Relaxed surfaces of WRe2C2 (P63/mmc)

Miller indices refer to the conventional cell with roughly a = 2.9 Å, c = 15.5 Å. A slab's termination, or an adsorbate's site, needn't be the most stable one. Unless it was free, the lattice is the bulk crystal's, which may come from another functional.

A (10-10) slab (20 C, 20 Re and 10 W atoms), relaxed in r2SCAN:
50
Lattice="2.8678 0 0 0 15.5537 0 0 0 25.5022" pbc="T T F"
W 1.434 3.888 7.417
Re 1.434 1.079 7.516
Re 1.434 6.698 7.516
C 1.434 10.171 7.54
C 1.434 13.159 7.54
W 0 11.665 8.115
C 0 2.468 8.171
C 0 5.309 8.171
Re 0 8.881 8.214
Re 0 14.45 8.214
Re 0 1.083 9.846
W 0 3.888 9.85
Re 0 6.694 9.846
C 0 10.243 9.863
C 0 13.088 9.863
C 1.434 2.45 10.692
C 1.434 5.327 10.692
Re 1.434 8.849 10.674
W 1.434 11.665 10.659
Re 1.434 14.482 10.674
Re 1.434 1.065 12.346
Re 1.434 6.712 12.346
C 1.434 10.225 12.331
C 1.434 13.106 12.331
W 1.434 3.888 12.35
C 0 2.448 13.172
C 0 5.329 13.172
Re 0 8.842 13.156
W 0 11.665 13.152
Re 0 14.489 13.156
Re 0 1.072 14.828
W 0 3.888 14.843
Re 0 6.705 14.828
C 0 10.227 14.81
C 0 13.104 14.81
C 1.434 2.466 15.639
C 1.434 5.311 15.639
Re 1.434 8.86 15.656
W 1.434 11.665 15.652
Re 1.434 14.471 15.656
Re 1.434 1.104 17.288
Re 1.434 6.673 17.288
C 1.434 10.245 17.331
C 1.434 13.086 17.331
W 1.434 3.888 17.387
C 0 2.394 17.963
C 0 5.382 17.963
Re 0 8.856 17.986
Re 0 14.475 17.986
W 0 11.665 18.085

A (10-10) slab with Re2W beyond the crystal's formula (38 C, 40 Re and 20 W atoms), relaxed in r2SCAN:
98
Lattice="5.7356 0 0 0 15.5537 0 0 0 25.5022" pbc="T T F"
W 1.434 3.889 7.421
W 4.301 3.891 7.416
Re 1.434 1.065 7.522
Re 4.301 1.058 7.521
Re 4.301 6.705 7.52
Re 1.434 6.774 7.542
C 4.302 10.16 7.514
C 1.434 13.039 7.561
C 4.302 13.136 7.594
C 2.872 2.465 8.163
C 5.731 2.465 8.162
C 0.007 5.31 8.157
C 2.86 5.31 8.159
Re 2.896 8.84 8.241
Re 5.706 8.84 8.241
W 2.912 11.682 8.156
W 5.692 11.682 8.155
Re 0.014 14.458 8.215
Re 2.854 14.458 8.215
Re 2.871 1.081 9.846
Re 5.733 1.081 9.845
W 0.001 3.887 9.845
W 2.867 3.888 9.846
C 0.01 10.245 9.832
C 2.858 10.246 9.832
Re 2.877 6.686 9.854
Re 5.726 6.686 9.855
C 2.869 13.092 9.871
C 5.734 13.092 9.871
C 1.433 2.448 10.689
C 4.302 2.452 10.69
C 1.433 5.327 10.689
C 4.302 5.32 10.695
Re 1.434 8.855 10.653
Re 4.302 8.86 10.663
W 1.434 11.665 10.663
W 4.302 11.669 10.671
Re 1.434 14.484 10.676
Re 4.302 14.484 10.676
Re 1.434 1.063 12.344
Re 4.301 1.066 12.346
W 1.432 3.888 12.348
W 4.303 3.888 12.35
Re 1.433 6.714 12.345
Re 4.302 6.712 12.348
C 1.433 10.219 12.329
C 4.303 10.217 12.328
C 1.433 13.105 12.333
C 4.303 13.107 12.338
C 0.001 2.449 13.169
C 2.867 2.447 13.165
C 0.001 5.334 13.173
C 2.867 5.336 13.175
Re 0.001 8.84 13.157
Re 2.868 8.842 13.155
W 0.001 11.666 13.154
W 2.867 11.666 13.153
Re 0 14.49 13.158
Re 2.868 14.488 13.156
Re 0 1.07 14.826
Re 2.868 1.07 14.827
W 0 3.888 14.839
W 2.867 3.885 14.831
Re 0 6.699 14.849
Re 2.867 6.694 14.839
C 0.001 10.227 14.813
C 2.868 10.233 14.808
C 0.001 13.105 14.814
C 2.868 13.102 14.812
C 1.435 2.461 15.631
C 4.3 2.462 15.631
Re 1.443 8.867 15.647
Re 4.293 8.867 15.648
C 1.424 5.308 15.671
C 4.312 5.308 15.671
W 1.433 11.666 15.657
W 4.303 11.666 15.657
Re 1.437 14.473 15.657
Re 4.299 14.472 15.657
Re 1.42 1.096 17.287
Re 4.316 1.096 17.287
W 1.478 3.872 17.347
W 4.258 3.872 17.346
Re 1.463 6.713 17.261
Re 4.273 6.714 17.261
C 1.427 10.244 17.345
C 4.309 10.244 17.344
C 1.439 13.089 17.34
C 4.297 13.089 17.339
C 2.868 2.418 17.908
C 0 2.514 17.941
C 2.868 5.394 17.988
Re 0 8.78 17.96
Re 2.868 8.849 17.983
Re 0 14.489 17.98
Re 2.868 14.496 17.981
W 0 11.665 18.081
W 2.868 11.662 18.087

A (10-10) slab (36 C, 36 Re and 18 W atoms), relaxed in r2SCAN:
90
Lattice="2.8678 0 0 0 31.1074 0 0 0 25.5022" pbc="T T F"
W 1.434 3.896 7.419
Re 1.434 1.075 7.514
Re 1.434 6.725 7.531
C 1.434 28.685 7.545
C 1.434 10.204 7.593
C 1.434 13.208 7.632
C 1.434 25.667 7.584
W 0 27.242 8.131
C 0 2.471 8.164
C 0 5.317 8.168
W 0 11.638 8.187
Re 0 30.018 8.215
Re 0 8.869 8.259
Re 0 14.405 8.328
Re 0 24.468 8.28
Re 0 1.081 9.844
W 0 3.891 9.846
W 0 19.441 9.835
Re 0 6.702 9.86
C 0 10.252 9.918
C 0 13.111 9.926
Re 0 16.565 9.889
Re 0 22.31 9.866
C 0 25.768 9.866
C 0 28.634 9.859
C 1.434 18.001 10.529
C 1.434 20.882 10.53
C 1.434 2.451 10.688
C 1.434 5.324 10.693
Re 1.434 8.855 10.721
W 1.434 11.662 10.73
Re 1.434 14.477 10.748
Re 1.434 24.4 10.698
W 1.434 27.22 10.661
Re 1.434 30.032 10.67
W 1.434 19.446 12.248
Re 1.434 1.062 12.342
W 1.434 3.885 12.346
Re 1.434 16.629 12.296
Re 1.434 22.263 12.286
C 1.434 25.786 12.343
C 1.434 28.663 12.333
Re 1.434 6.709 12.352
C 1.434 10.225 12.402
C 1.434 13.094 12.413
C 0 18.014 13.089
C 0 20.882 13.1
Re 0 24.399 13.15
C 0 2.444 13.169
C 0 5.322 13.16
Re 0 8.845 13.216
Re 0 14.478 13.207
W 0 27.222 13.156
Re 0 30.045 13.16
W 0 11.661 13.254
Re 0 1.075 14.832
W 0 3.888 14.841
Re 0 6.708 14.805
Re 0 16.63 14.754
W 0 19.445 14.772
Re 0 22.252 14.782
C 0 25.783 14.809
C 0 28.657 14.814
C 0 10.225 14.973
C 0 13.106 14.973
C 1.434 2.473 15.644
C 1.434 5.339 15.636
Re 1.434 8.798 15.637
Re 1.434 14.543 15.613
C 1.434 17.996 15.577
C 1.434 20.856 15.584
Re 1.434 24.405 15.642
W 1.434 11.667 15.667
W 1.434 27.217 15.656
Re 1.434 30.026 15.659
Re 1.434 6.64 17.222
Re 1.434 16.703 17.174
Re 1.434 22.238 17.243
Re 1.434 1.09 17.287
W 1.434 19.469 17.315
C 1.434 25.791 17.334
C 1.434 28.636 17.338
W 1.434 3.865 17.371
C 0 5.44 17.918
C 0 17.9 17.87
C 0 20.904 17.909
C 0 2.422 17.957
Re 0 24.382 17.971
Re 0 30.032 17.988
W 0 27.212 18.084

A (10-10) slab with Re2W beyond the crystal's formula (38 C, 40 Re and 20 W atoms), relaxed in r2SCAN:
98
Lattice="2.8678 0 0 0 31.1074 0 0 0 25.5022" pbc="T T F"
W 1.434 3.864 7.388
W 1.434 19.467 7.434
Re 1.434 1.021 7.511
Re 1.434 6.685 7.485
C 1.434 10.175 7.522
C 1.434 13.17 7.536
Re 1.434 16.66 7.522
Re 1.434 22.345 7.54
C 1.434 28.56 7.58
C 0 2.444 8.131
C 0 5.295 8.139
W 0 11.668 8.101
Re 0 8.878 8.191
Re 0 14.458 8.21
C 0 18.035 8.188
C 0 20.879 8.153
W 0 27.238 8.216
Re 0 30.001 8.212
Re 0 24.354 8.301
Re 0 1.054 9.83
W 0 3.867 9.817
Re 0 6.683 9.814
C 0 10.242 9.844
C 0 25.796 9.836
C 0 13.097 9.856
Re 0 16.659 9.853
W 0 19.473 9.862
Re 0 22.271 9.87
C 0 28.624 9.886
Re 1.434 8.846 10.645
W 1.434 11.667 10.643
C 1.434 2.439 10.663
C 1.434 5.32 10.658
Re 1.434 14.49 10.668
C 1.434 18.017 10.705
C 1.434 20.89 10.707
Re 1.434 24.421 10.704
W 1.434 27.213 10.712
Re 1.434 30.023 10.677
Re 1.434 1.059 12.333
W 1.434 3.882 12.313
Re 1.434 6.705 12.311
C 1.434 10.219 12.311
C 1.434 13.104 12.32
Re 1.434 16.622 12.351
W 1.434 19.448 12.366
Re 1.434 22.271 12.374
C 1.434 25.777 12.364
C 1.434 28.663 12.358
C 0 2.444 13.144
C 0 5.33 13.138
Re 0 8.836 13.128
W 0 11.659 13.136
Re 0 14.486 13.151
C 0 18.004 13.183
C 0 20.888 13.191
Re 0 24.402 13.191
W 0 27.226 13.189
Re 0 30.048 13.17
Re 0 1.085 14.825
W 0 3.895 14.79
Re 0 6.687 14.798
C 0 10.218 14.795
C 0 13.091 14.798
Re 0 16.618 14.834
C 0 25.788 14.844
C 0 28.668 14.839
W 0 19.44 14.859
Re 0 22.261 14.857
C 1.434 2.484 15.616
Re 1.434 8.836 15.632
W 1.434 11.634 15.64
Re 1.434 14.448 15.649
C 1.434 18.011 15.646
C 1.434 5.312 15.666
C 1.434 20.866 15.659
Re 1.434 24.425 15.689
W 1.434 27.24 15.685
Re 1.434 30.053 15.672
Re 1.434 6.753 17.202
Re 1.434 1.106 17.291
W 1.434 3.87 17.286
C 1.434 10.228 17.35
C 1.434 13.072 17.314
Re 1.434 16.65 17.292
Re 1.434 22.23 17.312
W 1.434 19.44 17.401
C 1.434 25.813 17.363
C 1.434 28.664 17.371
C 0 2.547 17.922
Re 0 8.763 17.962
Re 0 14.448 17.98
C 0 17.938 17.966
C 0 20.932 17.98
Re 0 24.423 18.017
Re 0 30.086 17.991
W 0 11.641 18.068
W 0 27.244 18.114

A (10-10) slab with C4Re4 beyond the crystal's formula (40 C, 40 Re and 18 W atoms), relaxed in r2SCAN:
98
Lattice="5.7356 0 0 0 15.5537 0 0 0 25.5022" pbc="T T F"
Re 1.435 1.076 7.515
Re 4.302 1.096 7.495
W 4.303 3.888 7.547
Re 1.435 6.701 7.515
Re 4.302 6.681 7.495
C 4.302 10.17 7.545
C 4.302 13.161 7.545
C 1.434 10.166 7.55
C 1.434 13.165 7.55
W 2.872 11.665 8.127
W 5.732 11.665 8.127
C 2.881 2.39 8.186
C 5.724 2.39 8.185
C 2.881 5.387 8.186
C 5.724 5.387 8.185
Re 0.005 8.879 8.231
Re 2.865 8.879 8.231
Re 0.005 14.451 8.231
Re 2.865 14.451 8.231
W 0.011 3.888 9.813
W 2.856 3.888 9.815
Re 2.873 1.079 9.861
Re 5.731 1.079 9.862
Re 2.873 6.697 9.861
Re 5.731 6.698 9.862
C 2.869 10.24 9.874
C 5.735 10.241 9.874
C 2.869 13.091 9.874
C 5.735 13.089 9.874
C 1.434 2.465 10.674
C 4.301 2.46 10.689
C 1.434 5.312 10.674
C 4.301 5.317 10.689
Re 4.302 8.849 10.683
Re 1.434 8.852 10.687
W 1.435 11.665 10.67
W 4.301 11.665 10.675
Re 1.434 14.479 10.687
Re 4.302 14.481 10.683
Re 1.435 1.066 12.344
Re 4.301 1.066 12.345
W 1.435 3.888 12.335
W 4.301 3.888 12.323
Re 1.435 6.711 12.344
Re 4.301 6.711 12.345
C 1.434 10.226 12.342
C 4.302 10.225 12.343
C 1.434 13.104 12.342
C 4.302 13.106 12.343
C 0 2.449 13.16
C 2.867 2.448 13.159
C 0 5.328 13.16
C 2.867 5.329 13.159
Re 2.868 8.843 13.157
Re 5.735 8.843 13.158
W 2.869 11.665 13.179
W 5.735 11.665 13.167
Re 2.868 14.488 13.157
Re 5.735 14.488 13.158
Re 0 1.075 14.815
Re 2.868 1.073 14.819
W 2.869 3.888 14.827
W 5.735 3.888 14.832
Re 0 6.702 14.815
Re 2.868 6.704 14.819
C 0 10.242 14.828
C 2.868 10.237 14.814
C 0 13.089 14.828
C 2.868 13.094 14.814
C 1.435 2.464 15.629
C 4.301 2.463 15.628
C 1.435 5.313 15.629
C 4.301 5.314 15.628
Re 1.438 8.856 15.641
Re 4.297 8.856 15.641
Re 1.438 14.475 15.641
Re 4.297 14.474 15.641
W 1.422 11.665 15.689
W 4.313 11.665 15.688
Re 1.429 1.102 17.272
Re 4.305 1.102 17.271
Re 1.429 6.675 17.272
Re 4.305 6.675 17.271
C 1.446 10.166 17.317
C 4.288 10.167 17.317
C 1.446 13.164 17.317
C 4.288 13.163 17.317
W 1.437 3.888 17.375
W 4.297 3.888 17.375
C 0 2.389 17.952
C 2.867 2.393 17.957
C 0 5.388 17.952
C 2.867 5.384 17.957
Re 2.868 8.872 18.008
Re 5.735 8.853 17.987
W 2.867 11.665 17.956
Re 2.868 14.458 18.008
Re 5.735 14.478 17.987

A (10-10) slab with C2Re2 beyond the crystal's formula (38 C, 38 Re and 18 W atoms), relaxed in r2SCAN:
94
Lattice="2.8678 0 0 0 31.1074 0 0 0 25.5022" pbc="T T F"
W 1.434 3.902 7.427
Re 1.434 1.089 7.515
Re 1.434 6.727 7.535
Re 1.434 22.229 7.518
C 1.434 25.716 7.529
C 1.434 28.713 7.538
C 1.434 10.207 7.586
C 1.434 13.216 7.622
W 0 27.229 8.111
C 0 2.477 8.177
C 0 5.323 8.177
W 0 11.647 8.174
C 0 20.952 8.239
Re 0 24.438 8.222
Re 0 30.015 8.215
Re 0 8.875 8.253
Re 0 14.415 8.323
Re 0 1.09 9.847
W 0 19.449 9.776
W 0 3.897 9.856
Re 0 6.705 9.866
C 0 10.261 9.905
C 0 13.119 9.918
Re 0 16.572 9.891
Re 0 22.268 9.854
C 0 25.795 9.857
C 0 28.644 9.858
C 1.434 18.016 10.503
C 1.434 2.455 10.697
C 1.434 5.33 10.703
Re 1.434 8.86 10.711
W 1.434 11.669 10.717
Re 1.434 14.48 10.739
C 1.434 20.857 10.651
Re 1.434 24.41 10.668
W 1.434 27.225 10.654
Re 1.434 30.039 10.67
Re 1.434 1.065 12.346
Re 1.434 16.627 12.298
W 1.434 19.437 12.266
Re 1.434 22.26 12.324
C 1.434 25.78 12.325
C 1.434 28.662 12.327
W 1.434 3.889 12.357
Re 1.434 6.717 12.359
C 1.434 10.234 12.377
C 1.434 13.102 12.41
C 0 18.005 13.092
C 0 20.873 13.126
Re 0 24.391 13.143
W 0 27.218 13.145
C 0 2.445 13.176
C 0 5.328 13.177
Re 0 8.848 13.179
W 0 11.671 13.236
Re 0 14.48 13.204
Re 0 30.042 13.156
Re 0 1.068 14.832
W 0 3.883 14.849
Re 0 6.698 14.835
Re 0 16.627 14.763
W 0 19.438 14.785
Re 0 22.247 14.791
C 0 25.778 14.8
C 0 28.652 14.805
C 0 10.251 14.852
C 0 13.092 15
C 1.434 2.463 15.644
C 1.434 5.312 15.645
Re 1.434 8.839 15.648
Re 1.434 14.535 15.611
C 1.434 17.989 15.585
C 1.434 20.846 15.597
Re 1.434 24.402 15.637
W 1.434 27.21 15.646
W 1.434 11.659 15.726
Re 1.434 30.018 15.655
Re 1.434 16.693 17.179
Re 1.434 22.232 17.249
Re 1.434 1.092 17.288
Re 1.434 6.67 17.28
C 1.434 10.155 17.263
W 1.434 19.46 17.329
C 1.434 25.784 17.325
C 1.434 28.631 17.325
W 1.434 3.878 17.391
C 0 17.891 17.88
C 0 20.901 17.916
C 0 2.394 17.964
C 0 5.392 17.973
Re 0 8.879 17.984
Re 0 24.381 17.967
Re 0 30.019 17.988
W 0 27.205 18.075

A (10-10) slab with Re2 beyond the crystal's formula (32 C, 34 Re and 16 W atoms), relaxed in r2SCAN:
82
Lattice="2.8678 0 0 0 31.1074 0 0 0 26.3301" pbc="T T F"
Re 0 14.578 7.612
C 0 13.195 8.994
W 0 3.901 9.076
Re 0 16.584 9.084
W 0 19.415 9.062
Re 0 22.245 9.143
Re 0 1.087 9.177
Re 0 6.716 9.18
C 0 10.211 9.209
C 0 25.719 9.19
C 0 28.708 9.192
C 1.434 2.477 9.829
C 1.434 5.317 9.833
W 1.434 11.65 9.755
C 1.434 18.007 9.763
C 1.434 20.862 9.815
W 1.434 27.211 9.763
Re 1.434 8.87 9.878
Re 1.434 14.483 9.94
Re 1.434 24.42 9.861
Re 1.434 30.003 9.864
Re 1.434 1.088 11.504
W 1.434 3.899 11.516
Re 1.434 6.707 11.511
C 1.434 10.259 11.519
C 1.434 13.094 11.513
Re 1.434 16.622 11.509
W 1.434 19.432 11.489
Re 1.434 22.237 11.49
C 1.434 25.785 11.514
C 1.434 28.646 11.517
Re 0 8.86 12.329
W 0 11.674 12.32
C 0 18.007 12.327
C 0 20.867 12.338
Re 0 24.391 12.319
W 0 27.213 12.311
Re 0 30.035 12.324
C 0 2.454 12.352
C 0 5.331 12.355
Re 0 14.486 12.36
Re 0 1.072 14.006
W 0 3.894 14.019
Re 0 6.717 14.011
C 0 10.24 13.992
C 0 13.101 14.004
Re 0 16.621 13.97
W 0 19.434 14.01
Re 0 22.248 14.001
C 0 25.776 13.975
C 0 28.653 13.978
C 1.434 2.461 14.813
C 1.434 5.322 14.816
Re 1.434 8.87 14.84
W 1.434 11.676 14.841
Re 1.434 14.485 14.821
C 1.434 18.014 14.817
C 1.434 20.849 14.811
Re 1.434 24.401 14.819
W 1.434 27.209 14.814
Re 1.434 30.02 14.827
Re 1.434 16.625 16.39
Re 1.434 1.104 16.466
Re 1.434 6.687 16.469
C 1.434 10.245 16.516
Re 1.434 22.237 16.452
C 1.434 25.791 16.498
C 1.434 28.631 16.501
W 1.434 3.896 16.567
C 1.434 13.101 16.567
W 1.434 19.458 16.575
C 0 2.4 17.138
C 0 5.389 17.141
C 0 20.897 17.121
Re 0 8.862 17.187
Re 0 14.524 17.246
Re 0 24.392 17.15
Re 0 30.021 17.153
W 0 11.692 17.268
C 0 17.913 17.336
W 0 27.206 17.254
Re 0 16.529 18.718

A (10-10) slab with C2Re4 beyond the crystal's formula (38 C, 40 Re and 18 W atoms), relaxed in r2SCAN:
96
Lattice="5.7356 0 0 0 15.5537 0 0 0 25.5022" pbc="T T F"
Re 1.435 1.058 7.527
Re 4.301 1.076 7.503
W 4.303 3.885 7.533
Re 4.302 6.672 7.502
Re 1.435 6.766 7.548
C 4.302 10.148 7.516
C 1.434 13.047 7.573
C 4.302 13.14 7.597
C 2.89 2.392 8.181
C 5.714 2.391 8.18
C 2.891 5.382 8.181
C 5.714 5.383 8.179
W 2.915 11.683 8.165
W 5.688 11.684 8.164
Re 0.018 14.457 8.227
Re 2.85 14.457 8.227
Re 2.897 8.841 8.267
Re 5.707 8.84 8.267
W 0.017 3.882 9.81
W 2.851 3.882 9.811
C 0.01 10.247 9.843
C 2.858 10.247 9.844
Re 2.876 1.073 9.857
Re 5.728 1.073 9.858
Re 2.891 6.686 9.864
Re 5.711 6.687 9.864
C 2.871 13.093 9.882
C 5.732 13.092 9.881
C 1.434 2.462 10.673
C 4.302 2.461 10.687
C 1.434 5.312 10.671
C 4.302 5.306 10.694
Re 1.434 8.858 10.666
Re 4.302 8.864 10.671
W 1.435 11.666 10.677
W 4.301 11.669 10.69
Re 1.434 14.481 10.69
Re 4.302 14.483 10.685
Re 1.435 1.064 12.344
Re 4.301 1.066 12.346
W 1.433 3.888 12.333
W 4.302 3.886 12.321
Re 1.434 6.715 12.339
Re 4.302 6.71 12.348
C 1.433 10.219 12.342
C 4.303 10.216 12.341
C 1.432 13.102 12.344
C 4.303 13.106 12.349
C 2.866 2.448 13.153
C 0.002 2.452 13.158
C 0.001 5.335 13.16
C 2.866 5.337 13.161
Re 0 8.839 13.163
Re 2.868 8.844 13.154
W 0.001 11.665 13.169
W 2.868 11.668 13.181
Re 2.868 14.487 13.156
Re 5.735 14.49 13.159
Re 0 1.073 14.812
Re 2.868 1.07 14.817
W 2.868 3.884 14.812
W 5.735 3.887 14.826
Re 0 6.695 14.836
Re 2.867 6.69 14.831
C 0 10.241 14.831
C 2.868 10.247 14.808
C 0 13.092 14.829
C 2.868 13.093 14.815
C 1.437 2.461 15.621
C 4.299 2.461 15.62
Re 1.458 8.866 15.639
Re 4.278 8.868 15.639
Re 1.442 14.481 15.645
Re 4.294 14.481 15.645
C 1.423 5.307 15.659
C 4.311 5.307 15.659
W 1.417 11.672 15.693
W 4.319 11.671 15.691
Re 1.462 6.713 17.235
Re 4.272 6.713 17.235
Re 1.416 1.097 17.275
Re 4.319 1.097 17.275
W 1.481 3.87 17.338
W 4.254 3.87 17.338
C 1.456 10.171 17.323
C 4.278 10.172 17.322
C 1.455 13.162 17.322
C 4.28 13.162 17.322
C 2.868 2.414 17.905
C 0 2.507 17.93
C 2.868 5.406 17.986
Re 5.735 8.788 17.954
Re 2.868 8.882 18
W 2.867 11.669 17.969
Re 2.868 14.478 17.999
Re 5.735 14.496 17.975

A (10-10) slab with Re4W2 beyond the crystal's formula (36 C, 40 Re and 20 W atoms), relaxed in r2SCAN:
96
Lattice="5.7356 0 0 0 15.5537 0 0 0 25.5022" pbc="T T F"
W 1.433 3.888 7.429
W 4.302 3.888 7.427
Re 4.301 1.073 7.532
Re 4.301 6.704 7.532
C 4.301 10.182 7.529
C 4.301 13.148 7.529
Re 1.434 1.009 7.551
Re 1.434 6.768 7.551
C 0.005 2.471 8.168
C 2.862 2.471 8.169
C 0.005 5.306 8.168
C 2.862 5.306 8.169
Re 2.897 8.83 8.235
Re 5.706 8.83 8.235
W 2.937 11.665 8.177
W 5.664 11.665 8.178
Re 2.897 14.501 8.235
Re 5.706 14.5 8.235
C 0.014 10.238 9.829
C 2.854 10.239 9.829
C 0.014 13.092 9.829
C 2.854 13.091 9.829
Re 2.878 1.092 9.862
Re 5.725 1.091 9.862
W 0.002 3.888 9.857
W 2.865 3.888 9.857
Re 2.878 6.685 9.862
Re 5.725 6.686 9.862
W 1.434 11.665 10.648
W 4.302 11.665 10.649
C 1.433 2.449 10.699
C 4.302 2.458 10.704
C 1.433 5.328 10.699
C 4.302 5.319 10.704
Re 1.434 8.852 10.656
Re 4.302 8.85 10.668
Re 1.434 14.479 10.656
Re 4.302 14.48 10.668
C 1.433 10.223 12.319
C 4.303 10.223 12.319
C 1.433 13.108 12.319
C 4.303 13.108 12.319
Re 1.433 1.064 12.352
Re 4.302 1.067 12.356
W 1.433 3.888 12.361
W 4.302 3.888 12.362
Re 1.433 6.713 12.352
Re 4.302 6.71 12.356
Re 2.868 8.844 13.146
W 0.001 11.665 13.141
W 2.868 11.665 13.14
Re 2.868 14.486 13.146
C 0.001 2.446 13.183
C 2.866 2.446 13.183
C 0.001 5.331 13.183
C 2.866 5.331 13.183
Re 0.001 8.841 13.15
Re 0.001 14.489 13.15
Re 0 1.075 14.846
Re 2.868 1.073 14.834
Re 0 6.702 14.846
Re 2.868 6.703 14.834
C 0.001 10.226 14.803
C 2.868 10.235 14.798
C 0.001 13.105 14.803
C 2.868 13.096 14.798
W 0 3.888 14.854
W 2.867 3.888 14.853
Re 1.445 8.868 15.64
Re 4.291 8.868 15.64
W 1.432 11.665 15.646
W 4.304 11.665 15.646
Re 1.445 14.462 15.64
Re 4.291 14.462 15.64
C 1.42 2.461 15.673
C 4.316 2.462 15.673
C 1.42 5.316 15.673
C 4.316 5.315 15.673
Re 1.464 1.053 17.268
Re 4.273 1.053 17.267
W 1.505 3.888 17.325
W 4.232 3.888 17.325
Re 1.464 6.723 17.268
Re 4.273 6.724 17.267
C 1.429 10.248 17.334
C 4.308 10.248 17.334
C 1.429 13.083 17.334
C 4.308 13.083 17.334
C 2.869 2.406 17.974
C 2.869 5.371 17.974
Re 0 8.786 17.952
Re 2.869 8.849 17.971
Re 0 14.545 17.952
Re 2.869 14.481 17.971
W 0.001 11.665 18.073
W 2.868 11.665 18.075

A (10-10) slab with C2Re4 beyond the crystal's formula (34 C, 36 Re and 16 W atoms), relaxed in r2SCAN:
86
Lattice="2.8678 0 0 0 31.1074 0 0 0 27.9858" pbc="T T F"
Re 1.434 1.078 7.609
C 0 2.393 8.296
Re 0 30.124 8.341
W 0 3.881 9.842
C 0 28.738 9.824
Re 0 1.061 9.903
W 0 19.448 9.901
Re 0 6.686 9.981
C 0 10.169 10.018
C 0 13.157 10.021
Re 0 16.638 10
Re 0 22.26 10.006
C 0 25.751 10.03
C 1.434 5.298 10.638
W 1.434 11.667 10.591
W 1.434 27.213 10.578
C 1.434 2.478 10.71
Re 1.434 8.876 10.687
Re 1.434 14.455 10.693
C 1.434 18.026 10.657
C 1.434 20.865 10.657
Re 1.434 24.426 10.696
Re 1.434 30.03 10.724
W 1.434 3.889 12.34
Re 1.434 6.688 12.324
C 1.434 10.233 12.344
C 1.434 13.091 12.345
Re 1.434 16.638 12.331
W 1.434 19.447 12.342
Re 1.434 22.254 12.334
C 1.434 25.799 12.339
C 1.434 28.64 12.319
Re 1.434 1.076 12.375
Re 0 8.84 13.148
W 0 11.662 13.141
W 0 27.222 13.133
C 0 2.459 13.181
C 0 5.325 13.173
Re 0 14.483 13.153
C 0 18.008 13.178
C 0 20.883 13.18
Re 0 24.408 13.151
Re 0 30.04 13.175
Re 0 1.068 14.811
Re 0 6.699 14.835
C 0 10.225 14.806
C 0 13.1 14.808
Re 0 16.625 14.833
W 0 19.446 14.845
Re 0 22.267 14.838
C 0 25.782 14.812
C 0 28.649 14.804
W 0 3.885 14.853
C 1.434 5.308 15.647
W 1.434 11.661 15.644
C 1.434 18.016 15.641
C 1.434 20.874 15.642
W 1.434 27.219 15.645
Re 1.434 30.032 15.611
C 1.434 2.467 15.667
Re 1.434 8.853 15.652
Re 1.434 14.469 15.655
Re 1.434 24.42 15.662
Re 1.434 1.077 17.261
Re 1.434 6.681 17.29
C 1.434 10.242 17.329
C 1.434 13.081 17.329
Re 1.434 16.652 17.292
Re 1.434 22.231 17.299
C 1.434 25.81 17.348
C 1.434 28.629 17.276
W 1.434 3.894 17.408
W 1.434 19.44 17.394
C 0 5.357 17.956
Re 0 8.848 17.98
Re 0 14.47 17.986
C 0 17.95 17.965
C 0 20.939 17.967
Re 0 24.421 18.005
W 0 11.659 18.085
W 0 27.226 18.144
Re 0 30.047 18.083
C 0 2.37 18.162
Re 0 0.983 19.645
C 0 28.714 19.69
Re 1.434 30.029 20.377

A (10-10) slab with Re4 beyond the crystal's formula (36 C, 40 Re and 18 W atoms), relaxed in r2SCAN:
94
Lattice="2.8678 0 0 0 31.1074 0 0 0 25.5022" pbc="T T F"
W 1.434 3.871 7.449
W 1.434 19.465 7.429
Re 1.434 1.009 7.534
Re 1.434 6.681 7.518
C 1.434 10.165 7.544
C 1.434 13.162 7.544
Re 1.434 16.647 7.509
Re 1.434 22.333 7.527
W 0 11.663 8.113
C 0 20.876 8.148
C 0 2.458 8.168
C 0 5.309 8.191
Re 0 8.871 8.221
Re 0 14.454 8.215
C 0 18.024 8.172
Re 0 24.302 8.33
Re 0 30.147 8.333
Re 0 16.647 9.846
C 0 25.727 9.808
C 0 28.713 9.803
Re 0 1.066 9.876
W 0 3.872 9.879
Re 0 6.682 9.859
C 0 10.24 9.863
C 0 13.093 9.862
W 0 19.461 9.854
Re 0 22.272 9.866
W 1.434 27.217 10.552
C 1.434 2.464 10.717
C 1.434 5.316 10.715
Re 1.434 8.845 10.669
W 1.434 11.666 10.653
Re 1.434 14.486 10.671
C 1.434 18.008 10.694
C 1.434 20.875 10.697
Re 1.434 24.407 10.712
Re 1.434 30.029 10.706
Re 1.434 6.71 12.342
C 1.434 10.227 12.325
C 1.434 13.109 12.327
Re 1.434 16.619 12.346
C 1.434 25.799 12.292
C 1.434 28.636 12.289
Re 1.434 1.072 12.352
W 1.434 3.891 12.403
W 1.434 19.44 12.356
Re 1.434 22.261 12.356
Re 0 8.847 13.147
W 0 11.667 13.146
W 0 27.216 13.099
C 0 2.471 13.213
C 0 5.308 13.21
Re 0 14.488 13.157
C 0 17.999 13.175
C 0 20.88 13.177
Re 0 24.397 13.16
Re 0 30.035 13.15
Re 0 1.078 14.796
Re 0 6.701 14.79
C 0 10.233 14.806
C 0 13.1 14.808
Re 0 16.622 14.831
W 0 19.441 14.849
Re 0 22.262 14.833
C 0 25.792 14.787
C 0 28.644 14.785
W 0 3.89 14.951
Re 1.434 8.836 15.637
W 1.434 11.646 15.648
C 1.434 18.015 15.64
C 1.434 20.867 15.639
Re 1.434 24.426 15.643
W 1.434 27.236 15.623
Re 1.434 30.041 15.626
C 1.434 2.395 15.699
C 1.434 5.38 15.694
Re 1.434 14.461 15.657
Re 1.434 0.961 17.17
Re 1.434 6.805 17.172
C 1.434 13.084 17.33
Re 1.434 16.654 17.287
Re 1.434 22.236 17.281
C 1.434 25.798 17.311
C 1.434 28.65 17.334
C 1.434 10.231 17.354
W 1.434 19.445 17.389
Re 0 8.774 17.975
Re 0 14.46 17.994
C 0 17.946 17.959
C 0 20.942 17.958
Re 0 24.426 17.984
Re 0 30.098 17.968
W 0 11.643 18.073
W 0 27.236 18.053
